Relaxed structures: Pnma SrY2O4(001) on Fm-3m RbH(110)

3 cells of SrY2O4(001) on 4 of RbH(110), with [1-10] along [1-1-1]; the film is strained by +1.1% and −3.0% in the plane and +0.3% along its normal. The learned potential PET-MAD placed the film on the substrate, for up to three pairs of terminations. DFT then relaxed up to 6 Å on each side of the interface, with the rest of the substrate held and the rest of the film rigid, and the same atoms of each slab alone.

The interface (36 H, 96 O, 36 Rb, 24 Sr and 48 Y atoms), relaxed in r2SCAN+rVV10:
240
Lattice="8.4297 5.9607 0 -8.4297 5.9607 0 0 0 56" pbc="T T F"
Rb -4.216 5.96 7.271
Rb -0.002 5.96 7.271
Rb 4.213 5.96 7.271
Rb 8.428 5.96 7.271
H -4.212 2.979 7.445
H 0.003 2.979 7.445
H -4.212 8.94 7.445
H 0.003 8.94 7.445
H -6.33 5.958 9.25
H -2.115 5.958 9.25
H 2.1 5.958 9.25
H 6.315 5.958 9.25
Rb -2.099 2.987 9.365
Rb 2.116 2.987 9.365
Rb -2.099 8.947 9.365
Rb 2.116 8.947 9.365
Rb -4.231 5.96 11.445
Rb -0.016 5.96 11.445
Rb 4.199 5.96 11.445
Rb 8.414 5.96 11.445
H 0 2.976 11.519
H -4.215 8.937 11.519
H -0.001 8.937 11.519
H 4.214 8.937 11.519
Rb -2.107 2.98 13.561
Rb 2.107 2.98 13.561
H -6.322 5.961 13.561
H -2.107 5.961 13.561
H 2.107 5.961 13.561
H 6.322 5.961 13.561
Rb -2.107 8.941 13.561
Rb 2.107 8.941 13.561
Rb 0 0 15.668
H -4.215 2.98 15.668
H 0 2.98 15.668
H 4.215 2.98 15.668
Rb -4.215 5.961 15.668
Rb 0 5.961 15.668
Rb 4.215 5.961 15.668
H 0 8.941 15.668
Rb -2.107 2.98 17.776
Rb 2.107 2.98 17.776
H -6.322 5.961 17.776
H -2.107 5.961 17.776
H 2.107 5.961 17.776
H 6.322 5.961 17.776
Rb -2.107 8.941 17.776
Rb 2.107 8.941 17.776
H 0.064 3.02 19.557
Rb 0.065 5.97 19.834
Rb 4.118 5.807 19.933
Rb -8.301 5.966 19.885
Rb -4.352 6.044 19.924
H -4.192 8.902 19.978
H -0.033 8.915 20.052
H 3.962 8.877 20.103
Rb -1.931 2.991 21.241
H 6.397 6.007 21.669
H -2.257 5.866 21.776
H 2.204 5.871 22.229
Rb -2.269 9.021 22.209
H -6.224 5.829 22.272
Rb 1.826 8.759 22.283
Rb 2.235 2.974 23.298
H -0.691 2.672 23.513
Rb -0.313 5.671 23.703
Rb 4.992 7.14 23.821
Rb -0.126 11.801 23.923
Rb -4.008 5.102 24.009
H -0.211 8.639 24.319
H 5.59 4.687 24.662
H 2.911 8.045 25.212
O -2.38 6.384 25.945
O 3.238 2.453 25.972
O 0.497 4.542 26.042
O 0.152 1.018 26.51
O -2.694 3.018 26.477
O -5.453 5.023 26.493
Sr -1.056 8.338 26.652
Sr 4.595 4.287 26.806
Sr 1.773 6.354 26.829
Y 1.36 2.786 27.033
Y -1.455 4.751 27.079
Y -4.244 6.765 27.087
Y 3.655 9.007 27.135
Y 6.572 7.139 27.347
Y 0.971 11.113 27.387
O 4.26 6.683 27.471
O 1.289 8.804 27.517
O -1.375 10.752 27.507
O -0.284 6.399 28.347
O -3.099 8.382 28.34
O 2.505 4.389 28.356
O -0.443 3.208 28.62
O -6.04 7.184 28.63
O -3.182 5.268 28.661
O 3.537 8.805 29.37
O 6.369 6.856 29.485
O 0.758 10.844 29.519
Y 3.535 2.863 29.82
Y 0.727 4.849 29.808
Y 4.069 6.581 29.766
Y -2.057 6.86 29.81
Y 1.249 8.567 29.774
Y -1.551 10.549 29.78
Sr 0.338 1.315 30.302
Sr -2.491 3.314 30.259
Sr -5.255 5.273 30.268
O 4.747 4.563 30.593
O 1.939 6.546 30.587
O -0.867 8.555 30.623
O 1.777 3.356 31.056
O -1.025 5.345 31.058
O -3.835 7.334 31.057
O 7.398 5.332 31.854
O 4.588 7.319 31.854
O 1.779 9.306 31.854
O -0.876 2.58 32.31
O -3.686 4.567 32.31
O -6.495 6.554 32.31
Sr 3.134 5.264 32.638
Sr 0.324 7.251 32.638
Sr -2.486 9.238 32.638
Y 1.257 2.612 33.131
Y -1.553 4.598 33.131
Y -4.363 6.585 33.131
Y 6.359 6.847 33.093
Y 3.549 8.834 33.093
Y 0.739 10.821 33.093
O 3.541 2.865 33.494
O 0.731 4.852 33.494
O -2.079 6.839 33.494
O 5.21 5.216 34.258
O 2.4 7.203 34.258
O -0.41 9.19 34.258
O -0.332 0.368 34.608
O -3.142 2.355 34.608
O -5.952 4.342 34.608
O 1.337 2.72 35.373
O -1.472 4.707 35.373
O -4.282 6.694 35.373
Y 3.62 2.975 35.738
Y 0.81 4.962 35.738
Y -2 6.949 35.738
Y 4.139 6.686 35.773
Y 1.329 8.673 35.773
Y -1.481 10.66 35.773
Sr -1.066 2.309 36.229
Sr -3.876 4.296 36.229
Sr -6.686 6.283 36.229
O 2.943 4.993 36.561
O 0.134 6.98 36.561
O -2.676 8.967 36.561
O 5.908 6.214 37.011
O 3.098 8.201 37.011
O 0.289 10.188 37.011
O 3.096 2.238 37.816
O 0.287 4.225 37.816
O -2.523 6.212 37.816
O 0.133 1.018 38.27
O -2.677 3.005 38.27
O -5.486 4.992 38.27
Sr 4.552 4.298 38.601
Sr 1.742 6.285 38.601
Sr -1.068 8.272 38.601
Y 1.329 2.712 39.056
Y -1.481 4.699 39.056
Y -4.291 6.686 39.056
Y 6.431 6.947 39.094
Y 3.621 8.934 39.094
Y 0.811 10.921 39.094
O 4.147 6.694 39.456
O 1.337 8.68 39.456
O -1.473 10.667 39.456
O 2.476 4.344 40.222
O -0.334 6.331 40.222
O -3.144 8.318 40.222
O -0.41 3.23 40.571
O -3.22 5.217 40.571
O -6.029 7.204 40.571
O 6.351 6.839 41.338
O 3.542 8.826 41.338
O 0.732 10.813 41.338
Y 3.549 2.874 41.736
Y 0.739 4.861 41.736
Y 4.068 6.585 41.701
Y -2.071 6.848 41.736
Y 1.258 8.572 41.701
Y -1.552 10.558 41.701
Sr 0.324 1.291 42.193
Sr -2.485 3.278 42.193
Sr -5.295 5.265 42.193
O 4.745 4.566 42.524
O 1.935 6.553 42.524
O -0.875 8.54 42.524
O 1.777 3.344 42.975
O -1.032 5.331 42.975
O -3.842 7.318 42.975
O 7.398 5.332 43.781
O 4.588 7.319 43.781
O 1.779 9.306 43.781
O -0.86 2.595 44.197
O -3.67 4.582 44.197
O -6.48 6.569 44.197
Sr 3.163 5.31 44.587
Sr 0.353 7.297 44.587
Sr -2.457 9.284 44.587
Y 6.362 6.847 45.011
Y 3.552 8.833 45.011
Y 0.742 10.82 45.011
Y 1.251 2.601 45.056
Y -1.559 4.588 45.056
Y -4.369 6.575 45.056
O 3.544 2.864 45.38
O 0.734 4.851 45.38
O -2.076 6.838 45.38
O 5.221 5.237 46.173
O 2.411 7.224 46.173
O -0.398 9.211 46.173
O -0.214 0.526 46.416
O -3.024 2.512 46.416
O -5.834 4.499 46.416
O 1.411 2.824 47.444
O -1.399 4.811 47.444
O -4.208 6.798 47.444
Y 3.794 3.217 47.517
Y 0.984 5.204 47.517
Y -1.825 7.191 47.517
Y 4.227 6.804 47.839
Y 1.417 8.791 47.839
Y -1.393 10.778 47.839
Sr -1.007 2.381 47.953
Sr -3.817 4.367 47.953
Sr -6.627 6.354 47.953
O 2.992 5.064 48.258
O 0.182 7.051 48.258
O -2.628 9.038 48.258
O 6.171 6.574 48.738
O 3.361 8.561 48.738
O 0.551 10.548 48.738

The strained slab of Pnma SrY2O4(001) alone (96 O, 24 Sr and 48 Y atoms), relaxed in r2SCAN+rVV10:
168
Lattice="8.4297 5.9607 0 -8.4297 5.9607 0 0 0 35.84" pbc="T T F"
O 3.338 2.567 6.612
O 0.527 4.554 6.612
O -2.282 6.541 6.612
O 0.171 1.07 7.08
O -2.639 3.057 7.081
O -5.449 5.043 7.081
Sr 4.586 4.332 7.391
Sr 1.775 6.318 7.391
Sr -1.034 8.305 7.391
Y 1.4 2.807 7.52
Y -1.41 4.794 7.521
Y -4.22 6.781 7.521
Y 6.588 7.165 7.804
Y 3.777 9.15 7.803
Y 0.968 11.138 7.803
O 4.205 6.774 7.888
O 1.396 8.761 7.888
O -1.414 10.748 7.889
O 2.574 4.468 8.914
O -0.236 6.455 8.914
O -3.046 8.442 8.914
O -0.404 3.239 9.169
O -3.213 5.227 9.169
O -6.023 7.213 9.169
O 6.349 6.827 9.942
O 3.54 8.814 9.941
O 0.73 10.801 9.941
Y 3.54 2.856 10.334
Y 0.73 4.843 10.334
Y 4.057 6.564 10.27
Y -2.079 6.83 10.335
Y 1.247 8.552 10.27
Y -1.563 10.538 10.27
Sr 0.343 1.315 10.762
Sr -2.467 3.303 10.761
Sr -5.276 5.289 10.761
O 4.754 4.57 11.111
O 1.944 6.557 11.111
O -0.866 8.544 11.111
O 1.784 3.353 11.572
O -1.025 5.34 11.572
O -3.835 7.327 11.572
O 7.39 5.316 12.35
O 4.58 7.303 12.35
O 1.77 9.29 12.35
O -0.884 2.563 12.806
O -3.694 4.55 12.806
O -6.504 6.537 12.806
Sr 3.125 5.247 13.134
Sr 0.315 7.234 13.134
Sr -2.495 9.221 13.134
Y 1.248 2.595 13.628
Y -1.562 4.582 13.628
Y -4.372 6.569 13.628
Y 6.35 6.83 13.589
Y 3.54 8.817 13.589
Y 0.731 10.804 13.589
O 3.533 2.849 13.99
O 0.723 4.836 13.99
O -2.087 6.822 13.99
O 5.201 5.199 14.755
O 2.391 7.186 14.755
O -0.419 9.173 14.755
O -0.341 0.352 15.104
O -3.151 2.339 15.104
O -5.961 4.325 15.104
O 1.329 2.704 15.87
O -1.481 4.69 15.87
O -4.291 6.677 15.87
Y 3.611 2.958 16.234
Y 0.802 4.945 16.234
Y -2.008 6.932 16.234
Y 4.13 6.67 16.269
Y 1.32 8.657 16.269
Y -1.49 10.643 16.269
Sr -1.075 2.292 16.725
Sr -3.885 4.279 16.725
Sr -6.695 6.266 16.725
O 2.935 4.976 17.057
O 0.125 6.963 17.057
O -2.685 8.95 17.057
O 5.9 6.197 17.508
O 3.09 8.184 17.508
O 0.28 10.171 17.508
O 3.088 2.221 18.312
O 0.278 4.208 18.312
O -2.532 6.195 18.312
O 0.125 1.001 18.766
O -2.685 2.988 18.766
O -5.495 4.975 18.766
Sr 4.543 4.282 19.097
Sr 1.733 6.269 19.097
Sr -1.077 8.256 19.097
Y 1.32 2.695 19.553
Y -1.49 4.682 19.553
Y -4.3 6.669 19.553
Y 6.422 6.93 19.59
Y 3.612 8.917 19.59
Y 0.803 10.904 19.59
O 4.138 6.677 19.952
O 1.328 8.664 19.952
O -1.482 10.651 19.952
O 2.467 4.327 20.718
O -0.342 6.314 20.718
O -3.152 8.301 20.718
O -0.418 3.214 21.067
O -3.228 5.201 21.067
O -6.038 7.188 21.067
O 6.343 6.822 21.834
O 3.533 8.809 21.834
O 0.723 10.796 21.834
Y 3.54 2.858 22.232
Y 0.73 4.845 22.232
Y 4.059 6.568 22.197
Y -2.079 6.831 22.232
Y 1.249 8.555 22.197
Y -1.56 10.542 22.197
Sr 0.316 1.275 22.689
Sr -2.494 3.261 22.689
Sr -5.304 5.248 22.689
O 4.736 4.55 23.02
O 1.926 6.537 23.02
O -0.884 8.524 23.02
O 1.769 3.327 23.471
O -1.041 5.314 23.471
O -3.851 7.301 23.471
O 7.39 5.316 24.277
O 4.58 7.303 24.277
O 1.77 9.29 24.277
O -0.869 2.579 24.693
O -3.679 4.566 24.693
O -6.488 6.553 24.693
Sr 3.154 5.293 25.084
Sr 0.344 7.28 25.084
Sr -2.466 9.267 25.084
Y 6.354 6.83 25.507
Y 3.544 8.817 25.507
Y 0.734 10.804 25.507
Y 1.242 2.584 25.552
Y -1.568 4.571 25.552
Y -4.378 6.558 25.552
O 3.535 2.848 25.876
O 0.726 4.834 25.876
O -2.084 6.821 25.876
O 5.213 5.221 26.669
O 2.403 7.207 26.669
O -0.407 9.194 26.669
O -0.222 0.509 26.912
O -3.032 2.496 26.912
O -5.842 4.483 26.912
O 1.403 2.807 27.94
O -1.407 4.794 27.94
O -4.217 6.781 27.94
Y 3.786 3.201 28.013
Y 0.976 5.188 28.013
Y -1.834 7.174 28.013
Y 4.218 6.788 28.335
Y 1.408 8.775 28.335
Y -1.402 10.761 28.335
Sr -1.016 2.364 28.45
Sr -3.826 4.351 28.45
Sr -6.636 6.338 28.45
O 2.983 5.048 28.754
O 0.173 7.034 28.754
O -2.636 9.021 28.754
O 6.162 6.557 29.234
O 3.352 8.544 29.234
O 0.542 10.531 29.234
